Relaxed structures: Pm-3m CoGa(111) on Fm-3m PtSn2(111)

4 cells of CoGa(111) on 3 of PtSn2(111), with [1-10] along [1-21]; the film is strained by −1.4% and −1.4% in the plane and +1.3% along its normal. The learned potential PET-MAD placed the film on the substrate, for up to three pairs of terminations. DFT then relaxed up to 6 Å on each side of the interface, with the rest of the substrate held and the rest of the film rigid, and the same atoms of each slab alone.

The interface (32 Co, 32 Ga, 12 Pt and 24 Sn atoms), relaxed in r2SCAN+rVV10:
100
Lattice="0 7.9057 0 -6.8465 -3.9528 0 0 0 40.32" pbc="T T F"
Sn -4.565 2.623 6.781
Sn -0.001 2.623 6.781
Sn -2.283 6.576 6.781
Pt -4.564 -0.009 7.884
Pt -2.282 3.944 7.884
Pt 0 7.897 7.884
Sn -6.845 1.31 8.663
Sn -2.28 1.31 8.663
Sn -4.563 5.263 8.663
Sn -4.565 -0.001 10.59
Sn -2.283 3.952 10.59
Sn -0.001 7.904 10.59
Pt -4.564 -2.635 11.507
Pt -2.282 1.318 11.507
Pt 0 5.27 11.507
Sn -2.282 -1.318 12.438
Sn -4.564 2.635 12.438
Sn 0 2.635 12.438
Sn -4.564 -2.635 14.302
Sn -2.282 1.318 14.302
Sn 0 5.27 14.302
Pt -4.512 2.583 15.125
Pt -2.241 6.594 15.054
Pt -0.032 2.654 15.359
Sn -4.455 -0.049 16.076
Sn -2.398 4.119 16.233
Sn -0.466 0.079 16.609
Sn -5 2.605 17.816
Sn -0.038 2.95 18.139
Pt -3.45 4.688 18.609
Sn -3.675 -0.443 18.84
Pt -1.218 0.666 19.294
Sn -1.259 5.859 19.402
Pt -5.759 0.812 19.851
Sn -5.578 -3.209 20.179
Sn -2.47 2.789 20.157
Co -3.454 0.756 21.273
Co -0.045 2.718 21.266
Co -3.388 4.756 21.416
Co -0.001 6.738 21.366
Ga -4.569 -1.171 21.929
Ga -1.209 0.722 22.025
Ga -4.599 2.695 21.993
Ga -1.12 4.737 22.024
Co -5.726 0.742 22.838
Co -5.731 -3.192 22.895
Co -2.317 -1.228 22.934
Co -2.3 2.727 22.899
Ga -3.45 0.752 23.69
Ga -0.018 2.731 23.675
Ga -3.453 4.709 23.735
Ga -0.027 6.686 23.726
Co -4.601 -1.217 24.54
Co -4.59 2.724 24.539
Co -1.166 0.766 24.554
Co -1.159 4.698 24.552
Ga -5.731 -3.193 25.35
Ga -5.73 0.754 25.331
Ga -2.311 -1.218 25.351
Ga -2.308 2.733 25.35
Co -3.452 0.759 26.182
Co -0.025 2.737 26.183
Co -3.45 4.711 26.189
Co -0.024 6.686 26.187
Ga -4.589 -1.216 27.008
Ga -1.166 0.76 27.008
Ga -4.589 2.737 27.008
Ga -1.166 4.713 27.008
Co -5.731 -3.193 27.837
Co -2.307 -1.216 27.837
Co -5.731 0.76 27.837
Co -2.307 2.737 27.837
Ga -3.449 0.76 28.648
Ga -0.025 2.737 28.648
Ga -3.449 4.713 28.648
Ga -0.025 6.689 28.648
Co -4.59 -1.217 29.464
Co -1.167 0.76 29.464
Co -4.59 2.736 29.464
Co -1.167 4.713 29.464
Ga -5.731 -3.193 30.309
Ga -2.308 -1.216 30.309
Ga -5.731 0.76 30.309
Ga -2.308 2.736 30.309
Co -3.448 0.759 31.076
Co -0.025 2.736 31.076
Co -3.448 4.712 31.076
Co -0.025 6.689 31.076
Ga -4.59 -1.216 32.035
Ga -1.167 0.76 32.035
Ga -4.59 2.737 32.035
Ga -1.167 4.713 32.035
Co -5.73 -3.192 32.715
Co -2.307 -1.216 32.715
Co -5.73 0.76 32.715
Co -2.307 2.737 32.715
Ga -3.448 0.76 33.597
Ga -0.025 2.736 33.597
Ga -3.448 4.713 33.597
Ga -0.025 6.689 33.597

The strained slab of Pm-3m CoGa(111) alone (32 Co and 32 Ga atoms), relaxed in r2SCAN+rVV10:
64
Lattice="0 7.9057 0 -6.8465 -3.9528 0 0 0 25.6" pbc="T T F"
Co -3.469 0.771 6.698
Co -0.045 2.748 6.698
Co -3.469 4.724 6.698
Co -0.045 6.701 6.698
Ga -4.607 -1.201 7.192
Ga -1.184 0.776 7.192
Ga -4.607 2.752 7.192
Ga -1.184 4.729 7.192
Co -5.747 -3.175 8.155
Co -2.324 -1.199 8.155
Co -5.747 0.777 8.155
Co -2.324 2.754 8.155
Ga -3.463 0.781 8.997
Ga -0.04 2.757 8.997
Ga -3.463 4.734 8.997
Ga -0.04 6.71 8.997
Co -4.604 -1.196 9.83
Co -1.181 0.78 9.83
Co -4.604 2.757 9.83
Co -1.181 4.733 9.83
Ga -5.744 -3.17 10.608
Ga -2.321 -1.194 10.608
Ga -5.744 0.783 10.608
Ga -2.321 2.759 10.608
Co -3.461 0.785 11.477
Co -0.038 2.761 11.477
Co -3.461 4.738 11.477
Co -0.038 6.714 11.477
Ga -4.602 -1.191 12.284
Ga -1.178 0.785 12.284
Ga -4.602 2.762 12.284
Ga -1.178 4.738 12.284
Co -5.743 -3.167 13.113
Co -2.32 -1.191 13.113
Co -5.743 0.785 13.113
Co -2.32 2.762 13.113
Ga -3.461 0.785 13.923
Ga -0.038 2.762 13.923
Ga -3.461 4.738 13.923
Ga -0.038 6.714 13.923
Co -4.602 -1.192 14.739
Co -1.179 0.785 14.739
Co -4.602 2.761 14.739
Co -1.179 4.738 14.739
Ga -5.743 -3.168 15.585
Ga -2.32 -1.191 15.585
Ga -5.743 0.785 15.585
Ga -2.32 2.761 15.585
Co -3.46 0.785 16.351
Co -0.037 2.761 16.351
Co -3.46 4.737 16.351
Co -0.037 6.714 16.351
Ga -4.602 -1.191 17.311
Ga -1.179 0.785 17.311
Ga -4.602 2.762 17.311
Ga -1.179 4.738 17.311
Co -5.742 -3.167 17.99
Co -2.319 -1.191 17.99
Co -5.742 0.785 17.99
Co -2.319 2.762 17.99
Ga -3.46 0.785 18.873
Ga -0.037 2.761 18.873
Ga -3.46 4.738 18.873
Ga -0.037 6.714 18.873

The interface (32 Co, 32 Ga, 12 Pt and 24 Sn atoms), relaxed in r2SCAN+rVV10:
100
Lattice="0 7.9057 0 -6.8465 -3.9528 0 0 0 40.32" pbc="T T F"
Sn -4.565 2.623 6.607
Sn -0.001 2.623 6.607
Sn -2.283 6.576 6.607
Pt -4.564 -0.009 7.711
Pt -2.282 3.944 7.711
Pt 0 7.897 7.711
Sn -6.845 1.31 8.49
Sn -2.28 1.31 8.49
Sn -4.563 5.263 8.49
Sn -4.565 -0.001 10.417
Sn -2.283 3.952 10.417
Sn -0.001 7.904 10.417
Pt -4.564 -2.635 11.334
Pt -2.282 1.318 11.334
Pt 0 5.27 11.334
Sn -2.282 -1.318 12.265
Sn -4.564 2.635 12.265
Sn 0 2.635 12.265
Sn -4.564 -2.635 14.129
Sn -2.282 1.318 14.129
Sn 0 5.27 14.129
Pt -6.831 -1.304 15.005
Pt -4.548 2.62 15.021
Pt -2.292 6.58 15.025
Sn -6.843 3.947 15.919
Sn -2.275 3.946 15.897
Sn -4.557 0.008 16.069
Sn -4.224 2.81 18.031
Sn -0.321 2.829 17.978
Sn -2.318 6.201 18.024
Pt -0.015 7.886 18.51
Pt -4.569 -0.023 18.754
Pt -2.241 3.952 19.825
Sn -5.269 -2.334 19.947
Sn -2.236 0.659 19.894
Sn -6.33 1.672 19.88
Ga -4.554 0.009 21.53
Ga -4.321 3.712 21.531
Ga -1.067 2.28 21.573
Ga -1.461 5.857 21.563
Co -2.278 0.025 22.442
Co -5.724 1.977 22.428
Co -5.7 -1.972 22.45
Co -2.285 3.961 22.667
Ga -6.844 -3.944 23.068
Ga -3.455 -1.958 23.206
Ga -6.825 0.031 23.211
Ga -3.419 1.956 23.212
Co -4.564 0.009 24.075
Co -1.128 1.969 24.081
Co -4.588 3.96 24.069
Co -1.129 5.962 24.07
Ga -5.71 -1.973 24.886
Ga -2.27 0.009 24.881
Ga -5.707 1.997 24.878
Ga -2.281 3.965 24.956
Co -6.844 -3.941 25.722
Co -3.424 -1.954 25.735
Co -6.834 0.014 25.739
Co -3.426 1.979 25.737
Ga -4.561 0.013 26.54
Ga -1.135 1.984 26.538
Ga -4.567 3.967 26.535
Ga -1.135 5.948 26.535
Co -5.702 -1.963 27.379
Co -2.279 0.014 27.379
Co -5.702 1.99 27.379
Co -2.279 3.967 27.379
Ga -6.843 -3.939 28.208
Ga -3.42 -1.963 28.208
Ga -6.843 0.014 28.208
Ga -3.42 1.99 28.208
Co -4.561 0.013 29.006
Co -1.138 1.99 29.006
Co -4.561 3.966 29.006
Co -1.138 5.942 29.006
Ga -5.702 -1.963 29.861
Ga -2.279 0.013 29.861
Ga -5.702 1.99 29.861
Ga -2.279 3.966 29.861
Co -6.843 -3.94 30.643
Co -3.42 -1.964 30.643
Co -6.843 0.013 30.643
Co -3.42 1.989 30.643
Ga -4.561 0.012 31.471
Ga -1.138 1.989 31.471
Ga -4.561 3.965 31.471
Ga -1.138 5.941 31.471
Co -5.702 -1.965 32.299
Co -2.279 0.011 32.299
Co -5.702 1.988 32.299
Co -2.279 3.964 32.299
Ga -6.844 -3.94 33.27
Ga -3.42 -1.963 33.27
Ga -6.844 0.013 33.27
Ga -3.42 1.99 33.27
Co -4.562 0.014 33.761
Co -1.139 1.99 33.761
Co -4.562 3.966 33.761
Co -1.139 5.943 33.761

The strained slab of Pm-3m CoGa(111) alone (32 Co and 32 Ga atoms), relaxed in r2SCAN+rVV10:
64
Lattice="0 7.9057 0 -6.8465 -3.9528 0 0 0 25.6" pbc="T T F"
Ga -4.572 -0.011 6.664
Ga -1.149 1.965 6.664
Ga -4.572 3.942 6.664
Ga -1.149 5.918 6.664
Co -5.708 -1.979 7.614
Co -2.285 -0.002 7.614
Co -5.708 1.974 7.614
Co -2.285 3.951 7.614
Ga -3.423 -1.974 8.216
Ga 0 0.002 8.216
Ga -3.423 1.979 8.216
Ga 0 3.955 8.216
Co -4.57 -0.007 9.232
Co -1.147 1.969 9.232
Co -4.57 3.946 9.232
Co -1.147 5.922 9.232
Ga -5.708 -1.978 9.996
Ga -2.285 -0.002 9.996
Ga -5.708 1.974 9.996
Ga -2.285 3.951 9.996
Co -3.426 1.974 10.854
Co -0.003 3.95 10.854
Co -3.426 5.927 10.854
Co -0.003 7.903 10.854
Ga -4.565 0.001 11.652
Ga -1.142 1.978 11.652
Ga -4.565 3.954 11.652
Ga -1.142 5.93 11.652
Co -5.705 -1.974 12.49
Co -2.282 0.003 12.49
Co -5.705 1.979 12.49
Co -2.282 3.956 12.49
Ga -3.423 -1.974 13.319
Ga 0 0.003 13.319
Ga -3.423 1.979 13.319
Ga 0 3.956 13.319
Co -4.564 0.002 14.117
Co -1.141 1.978 14.117
Co -4.564 3.955 14.117
Co -1.141 5.931 14.117
Ga -5.706 -1.974 14.973
Ga -2.283 0.002 14.973
Ga -5.706 1.979 14.973
Ga -2.283 3.955 14.973
Co -3.423 -1.975 15.755
Co 0 0.001 15.755
Co -3.423 1.978 15.755
Co 0 3.954 15.755
Ga -4.565 0.001 16.582
Ga -1.142 1.977 16.582
Ga -4.565 3.954 16.582
Ga -1.142 5.93 16.582
Co -5.706 -1.976 17.41
Co -2.283 0 17.41
Co -5.706 1.977 17.41
Co -2.283 3.953 17.41
Ga -3.424 -1.974 18.382
Ga -0.001 0.002 18.382
Ga -3.424 1.979 18.382
Ga -0.001 3.955 18.382
Co -4.566 0.003 18.873
Co -1.142 1.979 18.873
Co -4.566 3.955 18.873
Co -1.142 5.932 18.873
